Relaxed surfaces of ScAlO3 (Pnma)

Miller indices refer to the conventional cell with roughly a = 5.2 Å, b = 7.2 Å, c = 4.9 Å. A slab's termination, or an adsorbate's site, needn't be the most stable one. Unless it was free, the lattice is the bulk crystal's, which may come from another functional.

A (001) slab (12 Al, 36 O and 12 Sc atoms), relaxed in r2SCAN:
60
Lattice="5.2234 0 0 0 7.211 0 0 0 30.9596" pbc="T T F"
O 4.353 0.087 8.481
O 4.353 3.519 8.481
O 2.24 5.408 8.569
Sc 0.202 5.408 8.934
Sc 0.058 1.803 9.154
O 2.189 1.803 9.259
Al 2.727 3.689 9.303
Al 2.727 7.127 9.303
O 0.995 4.02 10.272
O 0.995 6.796 10.272
O 3.449 3.952 10.931
O 3.449 6.864 10.931
O 4.858 1.803 11.129
Al 5.106 3.632 11.741
Sc 2.141 5.408 11.677
Al 5.106 7.185 11.741
Sc 2.879 1.803 11.938
O 0.116 5.408 12.368
O 1.451 0.468 12.74
O 1.451 3.138 12.74
O 4.079 0.466 13.293
O 4.079 3.14 13.293
O 2.726 5.408 13.657
Sc 0.247 1.803 14.132
Al 2.487 0.002 14.25
Al 2.487 3.603 14.25
Sc 4.744 5.408 14.353
O 2.263 1.803 14.845
O 0.898 4.053 15.196
O 0.898 6.763 15.196
O 3.51 4.053 15.764
O 3.51 6.763 15.764
O 4.875 1.803 16.114
Sc 2.132 5.408 16.607
Al 5.099 0.002 16.71
Al 5.099 3.603 16.71
Sc 2.859 1.803 16.827
O 0.115 5.408 17.302
O 1.467 0.466 17.666
O 1.467 3.14 17.666
O 4.063 0.468 18.22
O 4.063 3.138 18.22
O 2.727 5.408 18.592
Sc 0.267 1.803 19.021
Al 2.494 3.632 19.218
Al 2.494 7.185 19.218
Sc 4.753 5.408 19.282
O 2.247 1.803 19.831
O 0.837 3.952 20.029
O 0.837 6.864 20.029
O 3.607 4.02 20.688
O 3.607 6.796 20.688
O 4.801 1.803 21.701
Al 0.116 3.689 21.657
Al 0.116 7.127 21.657
Sc 2.67 1.803 21.806
Sc 2.814 5.408 22.025
O 4.852 5.408 22.391
O 1.741 0.087 22.479
O 1.741 3.519 22.479

A (140) slab (24 Al, 72 O and 24 Sc atoms), relaxed in r2SCAN:
120
Lattice="4.9286 0 0 0 22.1029 0 0 0 24.5096" pbc="T T F"
O 2.966 4.719 7.422
O 2.96 11.604 7.416
O 1.262 7.614 7.512
O 1.567 16.194 7.495
O 4.181 18.261 7.5
O 2.018 1.093 7.628
Sc 0.15 0.467 7.84
Al 2.336 6.309 7.795
Al 2.662 17.524 7.838
Sc 4.713 12.036 7.854
O 3.759 21.047 8.075
O 4.346 14.05 8.269
Sc 2.383 3.072 8.359
O 3.818 7.06 8.429
Al 0.053 8.529 8.449
O 0.74 10.277 8.478
O 1.548 18.727 8.524
Al 4.846 19.66 8.465
O 0.472 3.443 8.596
Sc 2.453 14.591 8.568
Al 2.346 10.996 9.009
Sc 0.277 16.953 9.053
Al 2.597 0.17 9.199
Sc 4.652 5.293 9.204
O 3.399 9.45 9.165
O 1.074 21.172 9.181
O 4.046 1.286 9.269
O 1.515 12.847 9.292
O 3.238 16.536 9.267
O 1.705 5.856 9.485
O 3.97 11.998 9.892
Al 0.022 13.688 10.031
O 3.332 3.727 10.122
Sc 2.569 7.81 10.098
O 1.006 15.34 10.115
O 4.331 18.96 10.057
O 1.522 1.489 10.208
Al 4.905 2.672 10.224
O 0.577 8.268 10.221
Sc 2.353 19.517 10.324
Sc 4.757 10.223 10.712
O 3.415 14.484 10.777
O 3.121 21.405 10.835
O 1.823 10.757 10.93
O 3.902 6.167 10.966
Al 2.505 16.129 10.968
Al 2.377 5.084 11.112
O 1.55 17.766 11.071
Sc 0.179 22.037 11.083
O 0.906 3.926 11.225
Sc 2.541 12.658 11.487
O 4.32 1.772 11.793
O 3.419 8.651 11.759
O 0.587 13.293 11.803
O 3.974 16.935 11.832
Al 0.02 18.521 11.799
Al 4.895 7.51 11.893
O 0.983 20.227 11.89
Sc 2.342 2.372 11.963
O 1.448 6.378 12.069
O 3.912 11.136 12.441
Sc 4.806 15.142 12.547
Al 2.431 10.004 12.616
O 3.448 19.39 12.619
O 1.51 0.579 12.678
O 3.052 4.221 12.707
O 1.856 15.742 12.717
Al 2.484 21.096 12.71
O 0.955 8.863 12.751
Sc 0.077 4.856 13.023
O 3.37 13.588 13.285
Al 4.842 12.43 13.398
Sc 2.643 17.58 13.426
O 4.014 21.851 13.439
Al 0.04 1.385 13.542
O 1.438 11.347 13.544
O 4.287 6.757 13.58
O 0.951 3.03 13.733
O 0.656 18.212 13.674
Sc 2.293 7.291 13.797
Sc 4.817 20.1 14.185
O 3.041 9.246 14.288
Al 2.441 14.842 14.286
O 3.987 16.025 14.301
O 3.47 2.174 14.394
Sc 0.105 9.704 14.411
O 0.867 13.787 14.388
Al 2.487 3.826 14.478
O 1.866 20.657 14.452
O 1.506 5.517 14.618
O 4.169 11.658 15.024
O 0.774 0.978 15.242
O 3.98 4.667 15.217
O 1.582 16.228 15.241
O 0.934 8.064 15.345
Sc 2.187 12.221 15.306
Al 0.133 17.344 15.31
O 3.538 18.445 15.329
Sc 2.741 0.561 15.456
Al 4.811 6.518 15.501
Sc 4.918 2.923 15.942
O 2.936 14.071 15.914
O 3.204 7.237 16.032
Al 2.382 19.957 16.045
O 4.013 20.89 15.986
Al 2.517 8.985 16.06
O 1.353 10.454 16.081
O 1.882 3.464 16.24
Sc 4.848 14.442 16.151
O 1.294 18.57 16.435
Sc 2.248 5.478 16.655
Al 4.8 11.206 16.714
Sc 2.615 17.047 16.67
Al 0.198 22.093 16.671
O 4.482 16.421 16.882
O 4.031 1.32 17.014
O 3.726 9.9 16.997
O 1.717 21.356 17.009
O 0.496 5.91 17.093
O 0.501 12.796 17.088

A (011) slab (12 Al, 36 O and 12 Sc atoms), relaxed in r2SCAN:
60
Lattice="5.2234 0 0 0 8.7344 0 0 0 28.1585" pbc="T T F"
O 5.11 3.975 7.569
O 4.619 7.165 7.827
Al 0.033 5.574 8.173
Sc 4.999 2.668 8.937
O 1.618 5.763 9.045
Sc 3.123 7.416 9.007
O 1.11 1.214 9.075
O 3.772 0.785 9.358
O 4.137 5.488 9.63
Al 0.069 0.184 10.143
Al 2.628 4.634 10.163
O 1.106 3.567 10.432
O 1.577 7.924 10.569
Sc 2.35 1.582 10.655
O 3.683 3.191 10.67
Sc 0.361 6.096 11.016
O 4.235 7.655 11.019
O 0.276 1.318 11.564
O 2.359 5.646 11.646
Al 0.033 3.129 11.931
Al 2.607 7.502 12.058
O 2.847 0.59 12.517
O 4.961 4.924 12.556
O 1.576 3.043 13.083
O 1.002 7.343 13.115
Sc 4.845 0.222 13.161
Sc 2.977 4.588 13.307
O 4.161 2.675 13.446
O 3.627 7.026 13.572
Al 2.592 1.764 13.985
Al 5.203 6.166 14.173
O 1.016 0.904 14.586
O 1.549 5.256 14.713
Sc 0.365 3.342 14.852
O 3.614 0.587 15.044
Sc 2.233 7.709 14.998
O 4.188 4.887 15.075
O 2.35 3.007 15.603
O 0.235 7.341 15.641
Al 5.219 0.428 16.1
Al 2.645 4.801 16.228
O 4.971 2.284 16.513
O 2.888 6.613 16.594
O 1.623 0.275 17.14
Sc 2.973 1.834 17.143
O 1.071 4.739 17.488
Sc 4.962 6.348 17.504
O 4.188 0.007 17.589
O 3.718 4.363 17.726
Al 0.016 3.296 17.995
Al 2.68 7.746 18.016
O 1.526 2.442 18.529
O 1.16 7.145 18.8
O 4.23 2.168 19.113
O 3.721 6.717 19.084
Sc 0.511 0.514 19.151
Sc 2.388 5.262 19.222
Al 2.645 2.356 19.985
O 2.007 0.765 20.332
O 2.499 3.956 20.589

A (321) slab (28 Al, 84 O and 28 Sc atoms), relaxed in r2SCAN:
140
Lattice="10.1771 0 0 -0.3356 12.2086 0 0 0 26.1635" pbc="T T F"
O 0.181 3.347 7.396
O 0.164 12.153 7.556
O 4.673 8.833 7.757
O 6.31 3.07 8.168
Sc 0.014 1.628 8.299
Sc 9.826 7.467 8.298
O 3.826 2.942 8.442
O 0.274 9.286 8.396
Sc 5.271 1.501 8.618
Al -0.257 10.912 8.631
O 8.275 1.352 8.721
Al 5.108 4.333 8.727
Al 4.878 10.208 8.733
Al 0.205 4.323 8.757
O 6.495 5.548 8.759
O 3.951 5.723 8.854
O 1.55 7.259 8.854
Sc 5.234 7.266 8.856
O 7.887 7.832 8.998
O 5.732 11.759 8.998
O 9.316 5.661 9.201
O 8.306 10.791 9.32
O 3.34 10.793 9.524
Sc 7.627 3.134 9.663
O 1.624 4.658 9.675
Sc 2.004 9.138 9.689
Al 7.815 0.085 9.899
Al 2.549 6.194 9.944
Al 7.622 6.255 10.035
O 0.851 11.137 10.034
O 9.688 3.224 10.066
O 1.532 1.566 10.193
Sc 2.914 3.16 10.215
O 5.592 9.375 10.163
Al 2.601 0.043 10.251
O 4.158 1.056 10.305
Sc 7.633 9.222 10.437
O 5.111 3.715 10.503
O 3.474 7.769 10.577
O 6.72 1.595 10.678
O 5.967 6.87 10.853
O 9.252 0.64 11.121
O 7.735 4.741 11.18
Sc 4.848 11.398 11.167
O 0.992 6.729 11.321
Sc 9.965 5.093 11.351
O 8.615 7.256 11.389
Al 0.14 2.123 11.47
O 6.894 11.313 11.545
Al 5.188 2.212 11.618
O 3.208 5.314 11.616
Al 5.033 8.296 11.574
O 1.482 9.178 11.755
Al -0.054 8.165 11.865
O 9.052 9.707 11.93
Sc 0.032 11.402 11.92
Sc 5.273 5.223 11.968
O 2.397 11.807 12.002
O 1.038 3.622 12.209
O 3.501 2.677 12.273
O 4.165 9.812 12.338
O 6.626 8.832 12.544
O 5.366 0.658 12.595
O 8.834 2.704 12.649
Sc 2.505 7.233 12.643
Sc 7.671 1.026 12.661
O 6.195 3.186 12.834
O 0.779 1.107 13.048
Al 2.66 4.192 13.082
Al 7.749 4.192 13.082
O 4.541 7.277 13.116
Al 2.492 10.297 13.082
Al 7.581 10.297 13.082
O 9.302 5.198 13.33
Sc 2.815 1.152 13.52
O 6.663 5.68 13.514
Sc 7.826 7.358 13.502
O -0.046 7.727 13.568
O 8.536 11.761 13.62
O 0.819 10.781 13.825
O 1.819 5.707 13.89
O 4.282 4.763 13.955
Sc 0.048 3.161 14.195
O 2.588 8.786 14.161
Sc 4.953 9.192 14.244
O 6.11 10.886 14.234
Al 5.375 0.22 14.299
O 3.503 11.416 14.408
O 2.112 3.07 14.548
Al 0.132 6.173 14.545
Al 0.287 0.088 14.589
O 8.268 9.281 14.619
Al 5.181 6.262 14.694
O 6.882 1.129 14.775
O 4.328 1.655 14.843
Sc 5.533 3.292 14.813
O 7.762 3.643 14.984
O 6.245 7.745 15.042
Sc 0.137 9.195 14.997
O 9.53 1.515 15.311
O 8.778 6.79 15.486
O 1.846 0.616 15.586
O 0.209 4.67 15.66
Sc 7.529 11.371 15.727
Sc 2.406 5.225 15.948
O 1.163 7.329 15.859
Al 2.72 8.341 15.912
O 3.788 6.819 15.97
O 9.57 11.219 16.001
Al 7.876 2.13 16.129
O 5.809 5.161 16.098
O 4.133 9.457 16.13
Al 2.771 2.191 16.219
Al 7.683 8.3 16.264
O 3.696 3.727 16.488
Sc 7.87 5.251 16.5
Sc 2.981 11.456 16.475
O 1.645 9.8 16.64
O 6.856 9.802 16.844
O 6.182 2.724 16.963
O 7.61 0.552 17.165
O 9.43 8.834 17.165
Sc 0.087 1.119 17.307
O 3.771 1.126 17.309
O 1.369 2.662 17.31
O 9.003 2.837 17.404
Al 0.213 4.051 17.437
Al 5.115 4.062 17.406
O 7.222 7.033 17.443
Al 0.107 10.385 17.431
Sc 0.049 6.883 17.545
Al 5.242 9.682 17.532
O 1.494 5.442 17.721
O 4.71 11.307 17.768
Sc 5.672 0.918 17.865
Sc 5.306 6.757 17.864
O 9.188 5.315 17.996
O 0.311 11.76 18.406
O 4.82 8.441 18.608
O 5.139 5.037 18.768

A (210) slab (20 Al, 60 O and 20 Sc atoms), relaxed in r2SCAN:
100
Lattice="4.9286 0 0 0 15.3387 0 0 0 29.0889" pbc="T T F"
O 1.701 9.804 7.783
Sc 2.325 11.9 7.848
O 0.354 11.952 8.052
O 2.727 13.792 8.194
Al 0.142 10.186 8.614
O 1.651 6.794 8.83
O 4.398 8.499 8.774
Sc 2.459 8.635 9.247
O 3.427 11.03 9.34
Al 0.098 7.085 9.744
Al 2.509 14.455 9.761
Sc 2.299 5.184 10.003
Sc 4.819 12.577 9.996
O 1.636 3.202 10.065
O 0.902 10.441 10.243
O 0.317 5.3 10.329
O 1.856 12.893 10.512
O 4.059 14.404 10.644
O 1.656 0.233 10.828
O 3.432 6.884 10.757
Al 0.076 3.528 10.967
Al 2.467 11.095 11.006
O 4.35 1.847 11.083
O 0.913 7.873 11.145
O 3.079 9.381 11.312
Sc 2.427 2.081 11.586
O 3.412 4.312 11.639
Al 0.055 0.226 11.819
O 3.978 11.901 11.766
Sc 0.087 9.594 11.998
Al 2.48 7.831 12.132
Sc 4.788 6.02 12.376
Sc 2.625 13.661 12.415
O 0.918 3.765 12.548
O 1.544 11.254 12.618
O 0.648 13.86 12.84
O 1.885 6.194 12.892
O 3.481 0.096 13.065
O 0.965 1.148 13.284
Al 2.474 4.438 13.323
O 3.991 7.765 13.277
Al 0.057 12.089 13.359
O 3.074 2.684 13.622
O 1.548 8.73 13.576
O 4.364 10.315 13.861
O 3.984 5.214 14.122
O 3.492 12.904 14.131
Sc 0.101 2.853 14.258
Al 2.486 1.082 14.373
Sc 2.381 10.462 14.434
Al 0.022 8.701 14.716
Sc 4.845 14.66 14.655
Sc 2.565 6.93 14.831
O 1.52 4.569 14.967
O 1.028 12.218 14.958
O 1.9 14.807 15.227
O 4.013 1.053 15.513
O 0.61 7.099 15.467
Al 2.521 13.033 15.73
O 1.527 2.018 15.811
Al 0.009 5.345 15.766
O 3.429 8.635 15.805
O 1.017 9.688 16.024
O 4.349 3.589 16.197
O 3.112 11.262 16.248
O 3.382 6.018 16.541
O 4.008 13.868 16.471
Sc 2.324 3.763 16.713
Sc 0.16 11.461 16.674
Al 0.015 1.952 16.957
Sc 2.551 0.189 17.091
Al 2.519 9.557 17.27
O 1.514 13.22 17.323
O 0.948 5.471 17.45
Sc 4.891 7.702 17.503
O 0.614 0.403 17.776
O 3.377 1.911 17.944
O 1.886 7.936 18.005
Al 2.54 6.255 18.122
Al 0.002 14.027 18.083
O 0.968 2.899 18.332
O 4.12 9.55 18.261
O 1.595 10.718 18.444
O 4.321 12.229 18.577
O 2.781 4.483 18.76
O 3.367 14.681 18.846
O 4.1 6.581 19.024
Sc 4.763 4.599 19.086
Sc 2.355 12.545 19.093
Al 2.562 2.698 19.345
Al 0.045 10.667 19.328
O 0.963 14.092 19.749
Sc 4.923 1.148 19.842
O 1.934 1.284 20.315
O 4.115 2.989 20.259
Al 2.607 14.936 20.475
O 0.263 11.33 20.895
O 2.818 13.17 21.037
Sc 4.789 13.222 21.241
O 4.166 15.318 21.306

A (231) slab (28 Al, 84 O and 28 Sc atoms), relaxed in r2SCAN with the first 55 atoms held:
140
Lattice="10.1771 0 0 -2.0928 10.9576 0 0 0 27.6468" pbc="T T F"
O 1.002 2.046 11.7
O 1.762 4.859 11.657
Al 0.336 8.931 11.679
Al 5.424 8.931 11.679
Sc 8.133 7.309 11.827
O 6.073 1.249 11.873
O 0.436 10.803 11.852
O 3.684 2.322 12.147
O 4.748 7.193 12.068
Sc 2.672 6.892 12.29
O 8.534 2.054 12.444
Al 0.189 5.442 12.511
Al 5.277 5.442 12.511
O 2.021 8.829 12.578
Sc 7.883 3.992 12.732
O 6.87 8.561 12.874
O 5.806 3.69 12.954
O 4.481 9.634 13.148
O 10.118 0.08 13.17
Sc 2.421 3.574 13.195
Al 0.042 1.952 13.343
Al 5.13 1.952 13.343
O -0.625 8.837 13.322
O 8.792 6.024 13.365
Sc 7.839 0.329 13.492
O 0.142 3.824 13.516
O 3.686 5.227 13.538
O 4.454 0.213 13.733
O 1.297 6.3 13.812
Sc 0.285 10.869 13.955
O 6.147 6.032 14.109
O 1.727 1.849 14.242
Al 2.89 9.419 14.176
Al 7.979 9.419 14.176
Sc 5.496 7.969 14.396
O 6.576 1.581 14.539
O 3.42 7.668 14.618
O 4.187 2.654 14.813
O 7.731 4.058 14.835
Sc 0.034 7.552 14.859
O 9.258 1.857 14.986
Al 2.743 5.929 15.008
Al 7.832 5.929 15.008
O 6.405 10.002 15.029
Sc 5.452 4.307 15.156
O 7.933 7.801 15.181
O 1.3 9.205 15.203
O 2.067 4.191 15.397
O -1.09 10.278 15.477
Sc -0.009 3.89 15.62
Al 2.596 2.44 15.84
Al 7.685 2.44 15.84
O 3.76 10.01 15.773
O -0.66 5.827 15.907
Sc 5.202 0.99 16.061
O 3.334 0.718 7.388
O 0.682 2.266 7.791
Sc 2.712 2.458 7.839
O -0.512 8.456 8.237
O 2.781 9.916 8.24
O 4.743 2.612 8.386
O 4.533 8.028 8.419
Al 0.024 0.841 8.524
Al 4.988 0.792 8.456
Sc 0.681 10.077 8.527
O 7.411 10.13 8.486
O 6.416 5.392 8.838
Sc 5.365 9.809 8.986
O 6.711 0.747 9.131
O 1.091 5.037 9.067
Al 8.136 8.509 9.224
Al 3.029 8.483 9.327
O 1.482 0.46 9.545
Sc 0.347 6.9 9.461
Sc 5.24 6.582 9.683
O 8.507 6.7 9.724
O 9.274 1.595 9.84
O 2.518 3.055 9.822
Sc 0.35 3.303 10.029
Al 7.625 5.005 10.041
O 2.796 6.769 9.985
O 1.334 8.854 10.046
O 4.09 0.8 10.058
Al 2.612 4.933 10.104
O 6.467 8.271 10.16
Sc 5.067 2.949 10.363
O 7.108 3.253 10.437
O 4.002 9.327 10.585
Al 7.605 1.487 10.695
O 4.346 4.848 10.748
O -1.327 9.081 10.813
Al 2.584 1.442 10.906
O 9.254 4.559 11.081
Sc 0.076 0.051 11.158
O 6.104 10.667 11.254
O 6.85 5.676 11.548
O 0.246 7.044 11.535
Sc 2.737 10.6 11.601
O 4.173 5.573 16.16
O 3.142 0.697 16.29
Sc 9.98 0.596 16.503
O 1.751 6.614 16.48
Al 5.476 9.928 16.532
O 6.133 3.024 16.615
O 6.846 5.879 16.628
O 5.248 8.12 16.571
O 7.63 0.792 16.819
O 0.976 2.278 16.81
Sc 2.987 8.215 16.834
Al 0.398 9.886 16.815
O -0.288 8.136 17.061
O 8.795 3.394 17.267
Sc 7.835 7.712 17.349
Al 0.125 6.318 17.456
O 3.479 3.054 17.591
Al 5.224 6.466 17.567
Sc 2.889 5.07 17.763
O 6.952 9.744 17.766
O 1.931 9.578 17.875
O 0.844 4.73 17.981
O 5.265 1.197 18.144
O -0.721 10.729 18.101
Al 5.238 3.075 18.187
Al 0.192 2.993 18.326
Sc 7.45 4.774 18.277
O 3.61 6.956 18.303
O 5.202 4.839 18.437
O 8.823 6.227 18.462
O 9.418 1.282 18.701
Sc 7.369 1.205 18.834
Sc 2.591 1.436 18.761
O 6.393 7.208 18.791
Al 2.697 10.644 19.058
Al 8.013 10.648 19.082
O 6.781 3.006 19.238
O 4.425 10.239 19.327
O 1.32 2.569 19.577
Sc 5.873 8.852 19.654
O 3.618 0.416 20.049
O 7.336 9.797 20.394

A (110) slab (12 Al, 36 O and 12 Sc atoms), relaxed in r2SCAN:
60
Lattice="4.9286 0 0 0 8.904 0 0 0 28.1789" pbc="T T F"
O 2.69 0.631 7.61
Sc 2.299 7.62 7.791
O 0.324 7.721 7.975
O 1.679 5.589 8.233
Al 2.511 1.644 8.977
Al 0.115 6.144 8.958
O 3.409 7.134 9.459
O 4.36 4.587 9.555
Sc 4.827 8.8 9.703
O 4.061 1.817 9.843
O 1.659 2.973 9.754
Sc 2.437 4.925 9.982
O 1.863 0.324 10.1
O 0.915 6.796 10.468
Al 0.059 3.223 10.704
Al 2.474 7.637 11.058
O 3.976 8.609 11.571
Sc 2.626 1.555 11.753
O 3.088 6.041 11.784
O 3.489 3.429 11.936
O 0.969 4.486 11.895
O 0.648 1.856 12.109
Sc 0.113 6.364 12.375
O 1.552 8.197 12.558
Al 2.5 4.718 12.952
Al 0.058 0.276 13.064
O 3.49 1.266 13.607
Sc 4.865 3.1 13.672
O 4.378 7.606 13.983
O 4.029 5.011 14.065
O 1.565 6.002 14.114
O 1.914 3.407 14.196
Sc 2.401 7.913 14.507
O 1.026 0.843 14.571
Al 2.522 1.834 15.115
Al 0.036 6.295 15.227
O 4.016 2.816 15.621
Sc 2.577 4.649 15.804
O 3.112 0.254 16.069
O 1.025 7.584 16.243
O 3.433 6.528 16.284
Sc 0.162 0.554 16.426
O 0.624 4.972 16.395
O 1.512 2.405 16.608
Al 0.01 3.376 17.121
Al 2.524 7.79 17.475
O 3.379 4.218 17.711
O 4.327 1.785 18.079
Sc 4.902 6.088 18.196
O 1.597 0.292 18.336
O 4.123 8.04 18.425
Sc 2.363 2.213 18.476
O 1.896 6.426 18.624
O 0.945 3.88 18.72
Al 0.046 0.466 19.202
Al 2.579 4.87 19.221
O 4.144 5.424 19.946
O 2.788 3.292 20.204
Sc 4.763 3.393 20.388
O 0.226 1.479 20.569

A (230) slab (24 Al, 72 O and 24 Sc atoms), relaxed in r2SCAN:
120
Lattice="4.9286 0 0 0 21.2966 0 0 0 26.7111" pbc="T T F"
O 4.31 2.231 7.498
O 1.424 4.714 7.625
Sc 2.533 2.745 7.889
O 3.033 10.818 8.128
O 1.735 0.901 8.209
O 3.724 7.107 8.222
Al 2.57 5.805 8.354
Sc 2.517 8.957 8.37
O 0.583 9.115 8.718
Al 0.175 1.536 8.893
O 3.282 4.397 9.231
Al 2.521 12.078 9.2
O 4.2 15.036 9.329
O 1.426 6.653 9.441
O 1.387 17.259 9.362
Sc 0.302 4.786 9.451
O 1.57 13.499 9.598
O 1.053 2.933 9.701
Al 4.842 7.701 9.727
Sc 2.394 15.43 9.682
Sc 2.479 0.053 9.919
O 3.703 19.59 9.921
O 3.497 1.89 9.971
Sc 4.798 10.486 10.113
O 3.999 12.407 10.102
Al 2.522 18.332 10.125
O 3.365 8.819 10.217
O 0.487 0.33 10.327
O 1.797 11.023 10.509
Al 4.911 13.952 10.563
Al 2.542 3.358 10.717
O 4.264 6.31 10.894
O 3.183 16.949 11.067
O 1.377 19.237 11.129
Sc 0.233 17.268 11.182
O 0.907 8.568 11.261
O 1.522 4.836 11.407
Sc 2.307 6.772 11.442
Al 4.782 20.237 11.447
O 0.986 15.398 11.46
Al 2.422 9.623 11.671
Sc 4.813 1.808 11.767
O 3.973 3.768 11.78
O 3.396 14.404 11.845
O 3.34 0.026 11.904
Sc 2.547 12.508 11.935
O 3.958 10.615 12.04
O 1.86 2.286 12.135
O 0.571 12.919 12.225
Al 4.885 5.257 12.407
Al 2.444 15.877 12.585
O 4.24 18.851 12.618
O 3.028 8.206 12.787
O 0.893 21.165 12.89
O 1.496 10.498 13.035
O 1.453 17.395 13.076
Sc 2.293 19.35 13.15
O 0.898 6.704 13.233
Sc 0.071 8.66 13.177
Al 2.44 0.89 13.301
Al 4.904 11.522 13.41
Sc 2.535 3.752 13.534
O 3.362 5.708 13.478
Sc 4.757 14.358 13.561
O 3.918 16.313 13.635
O 3.961 1.914 13.676
O 3.357 12.544 13.821
O 0.564 4.207 13.924
O 1.776 14.858 14.093
Al 4.908 17.832 14.126
Al 2.42 7.155 14.305
O 3.035 20.79 14.486
O 4.324 10.126 14.576
O 1.494 1.797 14.671
O 0.875 12.386 14.807
Sc 0.083 21.201 14.776
O 1.509 8.644 14.931
Sc 2.349 10.604 14.944
O 0.932 19.305 14.866
Al 4.886 2.789 15.04
Sc 4.772 5.64 15.27
O 3.986 7.576 15.304
Al 2.318 13.472 15.265
O 3.45 18.31 15.251
O 3.371 3.844 15.45
Sc 2.697 16.44 15.529
O 3.842 14.471 15.582
O 0.719 16.759 15.644
O 1.8 6.102 15.817
Al 0.077 9.054 15.994
Al 2.447 19.757 16.148
O 4.261 1.39 16.202
O 2.952 12.082 16.384
O 0.901 3.593 16.494
O 1.534 0.005 16.609
Sc 2.333 1.926 16.598
Al 0.057 15.377 16.587
O 1.033 10.522 16.74
Sc 0.015 12.359 16.792
O 1.239 14.119 16.79
Al 2.378 4.711 16.984
O 3.517 9.479 17.011
Sc 4.858 18.279 17.029
O 4.035 20.21 17.113
O 3.89 5.759 17.27
Sc 2.766 7.626 17.261
O 3.851 16.45 17.349
O 1.735 18.673 17.382
Al 0.057 0.334 17.512
O 0.817 8.015 17.48
Al 2.639 10.876 17.819
O 3.048 3.297 17.993
Sc 0.053 3.455 18.341
Al 0.105 6.607 18.357
O 1.259 5.305 18.489
O 4.199 11.511 18.502
O 0.569 1.594 18.583
Sc 0.068 9.667 18.822
O 3.889 7.698 19.086
O 1.846 10.181 19.214

A (112) slab (20 Al, 60 O and 20 Sc atoms), relaxed in r2SCAN with the first 35 atoms held:
100
Lattice="8.904 0 0 -2.7756 9.7913 0 0 0 25.1045" pbc="T T F"
O 6.415 2.173 10.7
Sc 4.311 8.636 10.756
Al 2.92 3.134 11.232
O 0.957 6.214 11.198
Al 1.532 8.03 11.232
O 4.883 0.055 11.266
Sc -1.247 7.424 11.709
O -0.575 4.096 11.765
Sc -0.285 2.02 12.005
O 3.156 4.837 12
O -1.624 9.686 12.027
O 7.436 0.256 12.22
O 3.129 7.579 12.184
Al 5.84 1.307 12.297
Al 4.452 6.202 12.297
O 4.243 2.357 12.374
O 5.775 4.826 12.41
Sc 3.061 0.593 12.589
O 1.624 2.719 12.567
O 5.748 7.568 12.594
O 0.575 8.309 12.829
Sc 1.247 4.981 12.885
O 6.797 2.558 13.327
Al 7.372 4.375 13.362
O -0.957 6.191 13.396
Al 5.984 9.27 13.362
Sc 4.593 3.769 13.838
O 5.265 0.441 13.894
O 0.092 1.182 14.129
Sc 2.779 8.156 14.134
O 4.215 6.03 14.157
O 0.064 3.923 14.313
O 1.596 6.392 14.349
Al 1.388 2.547 14.426
Al 0 7.443 14.426
O -0.369 1.609 7.604
O -1.693 7.252 7.694
O 1.618 9.213 7.725
Sc -1.212 5.266 7.761
O 4.647 7.779 7.822
O 3.23 2.342 7.912
O 3.206 5.061 7.861
Sc 5.936 9.431 7.926
Al 4.375 3.772 8.144
O 5.736 2.488 8.194
Al 3.132 8.54 8.232
O 5.782 5.095 8.342
O 1.702 0.102 8.419
Sc 0.085 8.025 8.383
Sc 1.369 2.318 8.604
O 0.481 5.95 8.563
O 6.756 0.14 9.001
Al 7.324 1.964 9.007
Al 5.816 6.825 8.993
Sc 4.426 1.179 9.067
O -0.932 3.758 9.112
Sc 2.783 5.577 9.62
O 2.526 7.725 9.675
O 6.196 8.499 9.896
O 4.181 3.703 9.984
O 0.072 1.417 10.106
O 1.567 3.877 10.068
Al 1.391 0.082 10.227
Al 0.038 4.966 10.182
O -1.602 6.029 10.22
O -0.058 8.494 10.343
Sc 6.12 4.202 10.395
O 4.67 6.452 10.417
O 2.693 1.423 10.49
Sc 6.131 6.75 14.577
O -1.553 8.501 14.58
O 2.692 1.233 14.743
O 4.733 8.829 14.651
Sc 6.98 1.247 14.847
O 2.676 3.905 14.827
O 6.423 4.679 14.949
O 0.937 8.691 15.527
O 4.993 2.498 15.615
Al 3.034 5.618 15.646
Al 4.431 0.681 15.664
O -0.526 6.501 15.931
Sc -0.131 4.516 16.244
O 3.163 7.355 16.314
Sc -0.907 9.6 16.306
O 6.062 0.169 16.417
Al 4.533 8.607 16.438
Al 5.949 3.989 16.526
O 1.072 2.588 16.571
O 7.357 2.723 16.587
Sc 3.159 2.922 16.619
O 5.764 7.296 16.611
O 4.275 4.613 16.796
O 1.608 5.326 16.929
Sc 1.191 7.294 17.024
O 8.703 0.053 17.075
O 3.344 0.979 17.147
Al -0.299 1.725 17.109
Al -1.675 6.753 17.328
O 7.11 5.01 17.583
O -0.566 8.021 17.878
